Relaxed structures from a DFT study of AlMe3 adsorbed on bare amorphous InGaZnO4

They can include metastable forms and reference structures, such as a clean host or a free molecule. Learned potentials proposed many of the starting structures, and made any amorphous part.

A slab (AlC3Ga12H15In12O51Zn12), relaxed in r2SCAN+rVV10 with the first 49 atoms held:
106
Lattice="10.829 0 0 0.3179 10.7511 0 0 0 32" pbc="T T F"
H 6.159 1.301 5.038
H 9.985 6.903 5
O 6.706 1.677 5.732
H 1.831 8.44 5.737
O 10.09 6.826 5.95
H 6.772 5.285 6.134
O 8.868 9.608 6.05
O 2.513 8.651 6.381
H 3.297 10.146 6.561
Zn 3.717 7.121 6.902
Zn 6.086 3.032 7.03
O 6.423 4.947 6.963
O 2.601 5.678 7.016
In 7.698 0.346 7.124
Zn 0.766 6.134 7.088
Ga 9.493 8.29 7.071
O 3.888 10.652 7.162
O 5.386 7.717 7.442
O 4.489 2.702 8.114
O 0.259 7.92 8.051
O 1.716 3.176 8.243
Zn 1.709 9.127 8.236
Ga 4.83 9.322 8.173
O 7.258 2.042 8.269
In 2.622 1.39 8.402
H 9.552 5.044 8.396
O 10.501 5.272 8.447
O 8.415 7.617 8.45
O 6.345 10.305 8.376
In 3.377 4.463 8.578
In 6.727 6.307 8.645
O 9.246 10.389 8.787
O 0.994 0.127 8.881
O 3.435 8.629 9.243
In 5.629 1.426 9.6
O 8.09 4.944 9.619
O 4.987 5.459 9.582
Ga 10.218 0.599 9.681
O 9.913 2.411 9.734
Zn 8.079 2.971 9.749
In 10.23 7.105 9.838
In 7.68 9.351 9.783
In 0.573 3.853 9.89
O 3.678 0.929 10.12
O 2.184 5.177 10.183
Zn 4.381 7.154 10.381
O 6.287 7.765 10.385
O 6.467 2.804 10.964
Zn 2.419 8.977 10.968
O 6.551 0.06 11.015
O 0.608 8.412 10.997
O 10.446 5.542 11.201
O 8.826 8.294 11.184
Zn 5.709 4.553 11.259
O 1.513 2.462 11.405
Ga 8.7 5.034 11.403
O 10.001 0.273 11.52
Ga 2.929 1.26 11.8
O 3.231 7.298 11.923
Ga 7.121 7.517 12.122
Ga 10.203 9.246 12.094
O 9.021 3.434 12.226
In 2.366 5.367 12.231
O 7.149 5.665 12.159
O 2.9 10.245 12.286
O 4.264 4.569 12.548
In 10.653 2.03 12.592
In 6.391 1.127 12.713
O 4.339 1.678 12.933
O 5.815 8.394 13.265
Zn 3.918 8.454 13.357
O 8.379 7.789 13.552
Ga 4.701 3.322 13.818
O 1.241 4.584 13.819
O 6.522 2.88 13.923
Ga 8.251 3.389 13.93
O 10.674 9.559 13.88
O 1.345 1.444 13.988
Zn 1.859 10.351 13.964
O 9.353 1.957 14.261
O 7.525 10.611 14.261
Ga 7.09 8.862 14.545
Zn 9.07 0.123 14.722
O 2.522 8.698 14.659
O 8.857 4.913 14.79
Zn 0.824 8.012 14.801
Ga 10.741 4.953 15.038
Ga 8.63 6.775 15.089
In 2.044 2.857 15.3
O 3.908 3.507 15.393
O 10.498 6.747 15.456
H 10.581 0.519 16.003
O 7.477 7.833 16.006
O 0.356 3.697 16.269
H 8.953 1.163 16.635
H 2.485 0.703 16.734
C 9.955 0.785 16.87
C 2.157 1.544 17.359
Al 0.227 2.379 17.494
H 10.219 10.705 17.573
H 3.051 2.088 17.675
H 1.813 1.031 18.273
C 10.67 3.053 19.281
H 9.701 3.561 19.314
H 0.588 3.779 19.612
H 10.634 2.259 20.033

A slab (AlC3Ga12H15In12O51Zn12), relaxed in r2SCAN+rVV10 with the first 49 atoms held:
106
Lattice="10.829 0 0 0.3179 10.7511 0 0 0 32" pbc="T T F"
H 6.159 1.301 5.038
H 9.985 6.903 5
O 6.706 1.677 5.732
H 1.831 8.44 5.737
O 10.09 6.826 5.95
H 6.772 5.285 6.134
O 8.868 9.608 6.05
O 2.513 8.651 6.381
H 3.297 10.146 6.561
Zn 3.717 7.121 6.902
Zn 6.086 3.032 7.03
O 6.423 4.947 6.963
O 2.601 5.678 7.016
In 7.698 0.346 7.124
Zn 0.766 6.134 7.088
Ga 9.493 8.29 7.071
O 3.888 10.652 7.162
O 5.386 7.717 7.442
O 4.489 2.702 8.114
O 0.259 7.92 8.051
O 1.716 3.176 8.243
Zn 1.709 9.127 8.236
Ga 4.83 9.322 8.173
O 7.258 2.042 8.269
In 2.622 1.39 8.402
H 9.552 5.044 8.396
O 10.501 5.272 8.447
O 8.415 7.617 8.45
O 6.345 10.305 8.376
In 3.377 4.463 8.578
In 6.727 6.307 8.645
O 9.246 10.389 8.787
O 0.994 0.127 8.881
O 3.435 8.629 9.243
In 5.629 1.426 9.6
O 8.09 4.944 9.619
O 4.987 5.459 9.582
Ga 10.218 0.599 9.681
O 9.913 2.411 9.734
Zn 8.079 2.971 9.749
In 10.23 7.105 9.838
In 7.68 9.351 9.783
In 0.573 3.853 9.89
O 3.678 0.929 10.12
O 2.184 5.177 10.183
Zn 4.381 7.154 10.381
O 6.287 7.765 10.385
O 6.467 2.804 10.964
Zn 2.419 8.977 10.968
O 6.551 0.06 11.015
O 0.608 8.412 10.998
O 10.446 5.542 11.201
O 8.826 8.294 11.184
Zn 5.709 4.554 11.26
O 1.513 2.462 11.406
Ga 8.7 5.034 11.403
O 10.001 0.273 11.52
Ga 2.929 1.26 11.8
O 3.231 7.298 11.923
Ga 7.121 7.518 12.123
Ga 10.203 9.247 12.094
O 9.021 3.434 12.225
In 2.366 5.367 12.231
O 7.149 5.665 12.159
O 2.899 10.245 12.286
O 4.264 4.569 12.548
In 10.653 2.03 12.592
In 6.392 1.128 12.713
O 4.338 1.678 12.933
O 5.815 8.395 13.264
Zn 3.917 8.455 13.357
O 8.378 7.79 13.552
Ga 4.7 3.322 13.818
O 1.24 4.585 13.819
O 6.522 2.88 13.923
Ga 8.25 3.39 13.929
O 10.673 9.561 13.881
O 1.345 1.446 13.99
Zn 1.859 10.352 13.965
O 9.352 1.957 14.26
O 7.524 10.613 14.261
Ga 7.089 8.863 14.545
Zn 9.069 0.123 14.724
O 2.522 8.699 14.66
O 8.856 4.915 14.789
Zn 0.824 8.014 14.802
Ga 10.74 4.955 15.036
Ga 8.629 6.776 15.089
In 2.043 2.86 15.3
O 3.907 3.506 15.394
O 10.497 6.749 15.456
H 10.581 0.524 16.004
O 7.476 7.835 16.006
O 0.354 3.7 16.268
H 8.953 1.167 16.636
H 2.494 0.718 16.74
C 9.954 0.789 16.87
C 2.155 1.554 17.367
Al 0.224 2.384 17.495
H 10.218 10.709 17.573
H 3.042 2.104 17.689
H 1.811 1.032 18.276
C 10.656 3.061 19.279
H 9.678 3.551 19.308
H 0.56 3.804 19.605
H 10.634 2.273 20.037

A slab (AlC3Ga12H15In12O51Zn12), relaxed in r2SCAN+rVV10 with the first 49 atoms held:
106
Lattice="10.829 0 0 0.3179 10.7511 0 0 0 32" pbc="T T F"
H 6.159 1.301 5.038
H 9.985 6.903 5
O 6.706 1.677 5.732
H 1.831 8.44 5.737
O 10.09 6.826 5.95
H 6.772 5.285 6.134
O 8.868 9.608 6.05
O 2.513 8.651 6.381
H 3.297 10.146 6.561
Zn 3.717 7.121 6.902
Zn 6.086 3.032 7.03
O 6.423 4.947 6.963
O 2.601 5.678 7.016
In 7.698 0.346 7.124
Zn 0.766 6.134 7.088
Ga 9.493 8.29 7.071
O 3.888 10.652 7.162
O 5.386 7.717 7.442
O 4.489 2.702 8.114
O 0.259 7.92 8.051
O 1.716 3.176 8.243
Zn 1.709 9.127 8.236
Ga 4.83 9.322 8.173
O 7.258 2.042 8.269
In 2.622 1.39 8.402
H 9.552 5.044 8.396
O 10.501 5.272 8.447
O 8.415 7.617 8.45
O 6.345 10.305 8.376
In 3.377 4.463 8.578
In 6.727 6.307 8.645
O 9.246 10.389 8.787
O 0.994 0.127 8.881
O 3.435 8.629 9.243
In 5.629 1.426 9.6
O 8.09 4.944 9.619
O 4.987 5.459 9.582
Ga 10.218 0.599 9.681
O 9.913 2.411 9.734
Zn 8.079 2.971 9.749
In 10.23 7.105 9.838
In 7.68 9.351 9.783
In 0.573 3.853 9.89
O 3.678 0.929 10.12
O 2.184 5.177 10.183
Zn 4.381 7.154 10.381
O 6.287 7.765 10.385
O 6.467 2.804 10.964
Zn 2.419 8.977 10.968
O 6.557 0.067 10.998
O 0.604 8.431 10.966
O 10.43 5.529 11.192
O 8.821 8.301 11.206
Zn 5.684 4.549 11.286
O 1.5 2.456 11.441
Ga 8.702 4.978 11.422
O 9.988 0.295 11.516
Ga 2.943 1.27 11.807
O 3.244 7.315 11.922
Ga 7.117 7.477 12.086
Ga 10.221 9.275 12.086
In 2.375 5.388 12.23
O 7.149 5.637 12.152
O 9.04 3.419 12.331
O 2.896 10.253 12.294
In 6.481 1.227 12.648
O 4.263 4.563 12.603
In 10.65 1.987 12.668
O 4.397 1.681 12.885
O 5.813 8.364 13.257
Zn 3.908 8.509 13.341
O 8.331 7.742 13.553
Ga 4.72 3.279 13.849
O 1.245 4.724 13.84
O 10.708 9.566 13.848
O 6.566 2.926 13.938
O 1.394 1.489 14.04
Zn 1.881 10.394 14.004
Ga 8.315 3.382 14.07
O 7.618 10.671 14.123
O 9.389 1.926 14.397
Ga 7.126 8.971 14.385
O 2.568 8.742 14.69
Zn 0.855 8.079 14.792
O 8.884 4.96 14.895
Zn 9.072 0.108 14.977
Ga 8.713 6.818 15.067
In 1.991 3.065 15.233
Ga 10.8 5.024 15.204
O 3.937 3.334 15.441
O 10.519 6.845 15.509
O 7.693 8.121 15.985
O 0.529 3.824 16.384
H 10.508 0.385 16.542
H 6.283 0.416 16.625
C 10.115 10.343 16.832
H 10.734 9.454 16.987
Al 8.216 9.24 17.329
C 6.8 10.575 17.525
H 5.855 10.102 17.813
H 9.822 10.718 17.822
H 6.72 0.544 18.315
H 9.725 7.449 18.402
C 8.932 8.119 18.755
H 8.15 7.483 19.18
H 9.356 8.693 19.583

A slab (AlC3Ga12H15In12O51Zn12), relaxed in r2SCAN+rVV10 with the first 49 atoms held:
106
Lattice="10.829 0 0 0.3179 10.7511 0 0 0 32" pbc="T T F"
H 6.159 1.301 5.038
H 9.985 6.903 5
O 6.706 1.677 5.732
H 1.831 8.44 5.737
O 10.09 6.826 5.95
H 6.772 5.285 6.134
O 8.868 9.608 6.05
O 2.513 8.651 6.381
H 3.297 10.146 6.561
Zn 3.717 7.121 6.902
Zn 6.086 3.032 7.03
O 6.423 4.947 6.963
O 2.601 5.678 7.016
In 7.698 0.346 7.124
Zn 0.766 6.134 7.088
Ga 9.493 8.29 7.071
O 3.888 10.652 7.162
O 5.386 7.717 7.442
O 4.489 2.702 8.114
O 0.259 7.92 8.051
O 1.716 3.176 8.243
Zn 1.709 9.127 8.236
Ga 4.83 9.322 8.173
O 7.258 2.042 8.269
In 2.622 1.39 8.402
H 9.552 5.044 8.396
O 10.501 5.272 8.447
O 8.415 7.617 8.45
O 6.345 10.305 8.376
In 3.377 4.463 8.578
In 6.727 6.307 8.645
O 9.246 10.389 8.787
O 0.994 0.127 8.881
O 3.435 8.629 9.243
In 5.629 1.426 9.6
O 8.09 4.944 9.619
O 4.987 5.459 9.582
Ga 10.218 0.599 9.681
O 9.913 2.411 9.734
Zn 8.079 2.971 9.749
In 10.23 7.105 9.838
In 7.68 9.351 9.783
In 0.573 3.853 9.89
O 3.678 0.929 10.12
O 2.184 5.177 10.183
Zn 4.381 7.154 10.381
O 6.287 7.765 10.385
O 6.467 2.804 10.964
Zn 2.419 8.977 10.968
O 6.567 0.074 10.983
O 0.618 8.411 10.986
O 10.421 5.515 11.191
O 8.846 8.296 11.164
Zn 5.685 4.564 11.299
O 1.527 2.464 11.381
Ga 8.685 4.997 11.425
O 10.007 0.309 11.549
Ga 2.926 1.255 11.789
O 3.235 7.295 11.927
Ga 7.125 7.525 12.128
Ga 10.216 9.255 12.069
In 2.343 5.377 12.237
O 7.141 5.665 12.161
O 8.981 3.395 12.3
O 2.912 10.244 12.282
In 6.45 1.203 12.639
In 10.701 2.125 12.623
O 4.261 4.59 12.662
O 4.385 1.685 12.844
O 5.815 8.407 13.236
Zn 3.932 8.465 13.357
O 8.367 7.848 13.536
O 1.171 4.577 13.741
Ga 4.684 3.252 13.814
O 10.733 9.578 13.853
O 1.398 1.466 13.961
O 6.535 2.883 13.986
Zn 1.908 10.372 13.976
Ga 8.282 3.405 14.055
O 7.619 10.636 14.079
Zn 9.134 0.174 14.378
O 9.47 2.018 14.432
Ga 7.038 8.943 14.538
O 2.555 8.717 14.672
O 8.878 4.972 14.81
Zn 0.874 8.03 14.811
H 4.965 10.723 14.754
Ga 10.797 5.037 15.096
Ga 8.626 6.841 15.071
O 3.884 3.03 15.424
O 10.484 6.843 15.428
In 1.783 2.749 15.52
C 5.079 10.698 15.844
O 7.47 7.909 15.982
H 6.13 10.551 16.119
H 4.485 9.873 16.247
O 0.516 3.988 16.418
Al 4.227 1.708 16.627
H 1.793 0.29 16.854
C 2.199 1.222 17.259
H 1.4 1.742 17.799
H 6.248 2.722 17.807
H 2.854 0.905 18.087
C 5.261 2.379 18.136
H 4.783 3.232 18.625
H 5.436 1.62 18.903

A slab (AlC3Ga12H15In12O51Zn12), relaxed in r2SCAN+rVV10 with the first 49 atoms held:
106
Lattice="10.829 0 0 0.3179 10.7511 0 0 0 32" pbc="T T F"
H 6.159 1.301 5.038
H 9.985 6.903 5
O 6.706 1.677 5.732
H 1.831 8.44 5.737
O 10.09 6.826 5.95
H 6.772 5.285 6.134
O 8.868 9.608 6.05
O 2.513 8.651 6.381
H 3.297 10.146 6.561
Zn 3.717 7.121 6.902
Zn 6.086 3.032 7.03
O 6.423 4.947 6.963
O 2.601 5.678 7.016
In 7.698 0.346 7.124
Zn 0.766 6.134 7.088
Ga 9.493 8.29 7.071
O 3.888 10.652 7.162
O 5.386 7.717 7.442
O 4.489 2.702 8.114
O 0.259 7.92 8.051
O 1.716 3.176 8.243
Zn 1.709 9.127 8.236
Ga 4.83 9.322 8.173
O 7.258 2.042 8.269
In 2.622 1.39 8.402
H 9.552 5.044 8.396
O 10.501 5.272 8.447
O 8.415 7.617 8.45
O 6.345 10.305 8.376
In 3.377 4.463 8.578
In 6.727 6.307 8.645
O 9.246 10.389 8.787
O 0.994 0.127 8.881
O 3.435 8.629 9.243
In 5.629 1.426 9.6
O 8.09 4.944 9.619
O 4.987 5.459 9.582
Ga 10.218 0.599 9.681
O 9.913 2.411 9.734
Zn 8.079 2.971 9.749
In 10.23 7.105 9.838
In 7.68 9.351 9.783
In 0.573 3.853 9.89
O 3.678 0.929 10.12
O 2.184 5.177 10.183
Zn 4.381 7.154 10.381
O 6.287 7.765 10.385
O 6.467 2.804 10.964
Zn 2.419 8.977 10.968
O 6.553 0.071 10.989
O 0.603 8.417 10.989
O 10.416 5.492 11.199
O 8.834 8.284 11.167
Zn 5.713 4.563 11.271
O 1.481 2.456 11.394
Ga 8.695 4.945 11.443
O 9.942 0.287 11.512
Ga 2.921 1.281 11.792
O 3.254 7.34 11.924
Ga 7.132 7.518 12.115
Ga 10.19 9.248 12.101
In 2.421 5.43 12.202
O 7.169 5.655 12.167
O 2.874 10.275 12.279
O 9.032 3.348 12.393
In 10.631 1.96 12.614
O 4.291 4.588 12.594
In 6.4 1.155 12.676
O 4.35 1.711 12.904
O 5.795 8.432 13.202
Zn 3.901 8.502 13.388
O 8.378 7.867 13.54
Ga 4.73 3.314 13.844
O 1.288 4.77 13.8
O 10.721 9.661 13.82
O 1.373 1.538 13.938
O 6.551 2.879 13.959
Zn 1.859 10.418 13.973
Ga 8.269 3.377 14.111
O 7.548 10.668 14.166
Ga 7.044 8.943 14.487
O 9.463 2.026 14.695
O 8.85 5.011 14.746
O 2.517 8.763 14.689
Zn 0.757 8.198 14.872
Ga 10.734 5.17 14.95
In 1.999 3.079 15.138
Ga 8.543 6.855 15.093
Zn 9.319 10.725 15.056
O 3.909 3.429 15.424
O 10.418 6.896 15.465
O 7.249 7.807 15.913
O 0.331 3.84 16.117
Al 10.167 2.349 16.413
H 0.997 0.221 16.485
C 9.552 9.956 16.858
C 0.867 1.179 16.996
H 10.489 9.401 16.982
H 1.881 1.617 17.071
H 8.732 9.267 17.063
H 7.772 2.055 17.37
H 8.233 3.752 17.375
C 8.612 2.736 17.536
H 9.541 10.723 17.634
H 0.656 0.924 18.042
H 8.861 2.674 18.6

A slab (AlC3Ga12H15In12O51Zn12), relaxed in r2SCAN+rVV10 with the first 49 atoms held:
106
Lattice="10.829 0 0 0.3179 10.7511 0 0 0 32" pbc="T T F"
H 6.159 1.301 5.038
H 9.985 6.903 5
O 6.706 1.677 5.732
H 1.831 8.44 5.737
O 10.09 6.826 5.95
H 6.772 5.285 6.134
O 8.868 9.608 6.05
O 2.513 8.651 6.381
H 3.297 10.146 6.561
Zn 3.717 7.121 6.902
Zn 6.086 3.032 7.03
O 6.423 4.947 6.963
O 2.601 5.678 7.016
In 7.698 0.346 7.124
Zn 0.766 6.134 7.088
Ga 9.493 8.29 7.071
O 3.888 10.652 7.162
O 5.386 7.717 7.442
O 4.489 2.702 8.114
O 0.259 7.92 8.051
O 1.716 3.176 8.243
Zn 1.709 9.127 8.236
Ga 4.83 9.322 8.173
O 7.258 2.042 8.269
In 2.622 1.39 8.402
H 9.552 5.044 8.396
O 10.501 5.272 8.447
O 8.415 7.617 8.45
O 6.345 10.305 8.376
In 3.377 4.463 8.578
In 6.727 6.307 8.645
O 9.246 10.389 8.787
O 0.994 0.127 8.881
O 3.435 8.629 9.243
In 5.629 1.426 9.6
O 8.09 4.944 9.619
O 4.987 5.459 9.582
Ga 10.218 0.599 9.681
O 9.913 2.411 9.734
Zn 8.079 2.971 9.749
In 10.23 7.105 9.838
In 7.68 9.351 9.783
In 0.573 3.853 9.89
O 3.678 0.929 10.12
O 2.184 5.177 10.183
Zn 4.381 7.154 10.381
O 6.287 7.765 10.385
O 6.467 2.804 10.964
Zn 2.419 8.977 10.968
O 6.537 0.064 11.017
O 0.605 8.441 10.965
O 10.418 5.527 11.173
O 8.83 8.321 11.186
Zn 5.692 4.547 11.257
O 1.545 2.431 11.381
Ga 8.697 5.001 11.4
O 10.04 0.349 11.568
Ga 2.935 1.238 11.787
O 3.236 7.294 11.935
Ga 7.144 7.493 12.118
Ga 10.219 9.302 12.064
In 2.348 5.349 12.229
O 7.151 5.629 12.173
O 8.965 3.387 12.271
O 2.925 10.229 12.289
O 4.239 4.553 12.513
In 6.381 1.162 12.703
In 10.749 2.229 12.689
O 4.312 1.643 12.964
O 5.88 8.387 13.293
Zn 3.972 8.463 13.345
O 0.933 4.438 13.455
O 8.427 7.713 13.53
Ga 4.541 3.313 13.827
Ga 8.104 3.518 13.921
O 10.698 9.493 13.866
Zn 1.835 10.329 13.926
O 6.412 2.916 13.954
O 1.222 1.402 14.107
O 7.646 10.625 14.168
O 9.263 2.111 14.472
Ga 7.22 8.871 14.509
Zn 9.183 0.097 14.691
O 2.58 8.71 14.653
O 8.888 4.92 14.816
Zn 0.923 7.947 14.774
Ga 10.832 4.812 14.958
Ga 8.782 6.785 15.095
O 3.537 3.668 15.237
O 10.658 6.622 15.416
In 2.146 2.324 15.777
O 7.737 7.96 16.016
O 0.275 3.402 16.131
Al 9.714 2.267 16.221
H 0.535 10.539 16.511
C 10.082 0.263 16.708
H 9.651 10.211 16.835
H 2.945 10.637 16.916
H 7.356 2.194 17.202
H 7.904 3.864 17.186
C 2.615 0.898 17.324
C 8.231 2.835 17.353
H 3.605 1.139 17.708
H 10.143 0.605 17.753
H 1.893 0.948 18.137
H 8.49 2.762 18.415

A slab (AlC3Ga12H15In12O51Zn12), relaxed in r2SCAN+rVV10 with the first 49 atoms held:
106
Lattice="10.829 0 0 0.3179 10.7511 0 0 0 32" pbc="T T F"
H 6.159 1.301 5.038
H 9.985 6.903 5
O 6.706 1.677 5.732
H 1.831 8.44 5.737
O 10.09 6.826 5.95
H 6.772 5.285 6.134
O 8.868 9.608 6.05
O 2.513 8.651 6.381
H 3.297 10.146 6.561
Zn 3.717 7.121 6.902
Zn 6.086 3.032 7.03
O 6.423 4.947 6.963
O 2.601 5.678 7.016
In 7.698 0.346 7.124
Zn 0.766 6.134 7.088
Ga 9.493 8.29 7.071
O 3.888 10.652 7.162
O 5.386 7.717 7.442
O 4.489 2.702 8.114
O 0.259 7.92 8.051
O 1.716 3.176 8.243
Zn 1.709 9.127 8.236
Ga 4.83 9.322 8.173
O 7.258 2.042 8.269
In 2.622 1.39 8.402
H 9.552 5.044 8.396
O 10.501 5.272 8.447
O 8.415 7.617 8.45
O 6.345 10.305 8.376
In 3.377 4.463 8.578
In 6.727 6.307 8.645
O 9.246 10.389 8.787
O 0.994 0.127 8.881
O 3.435 8.629 9.243
In 5.629 1.426 9.6
O 8.09 4.944 9.619
O 4.987 5.459 9.582
Ga 10.218 0.599 9.681
O 9.913 2.411 9.734
Zn 8.079 2.971 9.749
In 10.23 7.105 9.838
In 7.68 9.351 9.783
In 0.573 3.853 9.89
O 3.678 0.929 10.12
O 2.184 5.177 10.183
Zn 4.381 7.154 10.381
O 6.287 7.765 10.385
O 6.467 2.804 10.964
Zn 2.419 8.977 10.968
O 6.497 0.063 10.938
O 0.606 8.39 11.005
O 10.414 5.484 11.198
Zn 5.692 4.571 11.264
O 8.809 8.296 11.267
O 1.491 2.479 11.432
O 10.028 0.262 11.512
Ga 8.696 4.933 11.465
Ga 2.936 1.295 11.786
O 3.291 7.37 11.948
O 7.14 5.629 12.132
Ga 10.221 9.252 12.125
In 2.418 5.46 12.204
Ga 7.153 7.477 12.176
O 8.973 3.262 12.303
O 2.89 10.284 12.277
In 6.442 1.299 12.545
In 10.621 1.959 12.613
O 4.277 4.596 12.595
O 4.357 1.734 12.898
Zn 3.997 8.607 13.338
O 5.894 8.555 13.257
O 7.614 0.038 13.623
O 8.289 7.686 13.719
Ga 4.743 3.332 13.853
O 1.322 4.851 13.855
O 10.817 9.578 13.861
O 1.333 1.536 13.998
O 6.544 2.912 13.969
Zn 1.906 10.428 13.99
Ga 8.275 3.387 14.073
Ga 7.316 9.212 14.263
O 9.428 1.959 14.635
O 8.934 4.959 14.602
O 2.664 8.816 14.705
Zn 0.998 8.072 14.865
Zn 9.456 10.695 14.896
Ga 10.678 5.151 14.979
In 2.016 3.157 15.054
O 3.919 3.433 15.437
O 10.589 6.907 15.533
Ga 8.709 7.315 15.541
O 8.402 9.253 15.789
O 0.324 3.707 16.109
Al 9.991 2.341 16.351
H 1.038 0.42 16.53
H 6.786 5.94 16.455
H 7.662 3.461 16.885
C 7.627 6.464 16.912
H 10.608 10.501 16.946
C 0.067 0.672 16.973
C 8.383 2.799 17.373
H 8.22 5.733 17.459
H 7.842 1.876 17.611
H 7.254 7.219 17.603
H 0.248 0.803 18.048
H 8.628 3.271 18.329
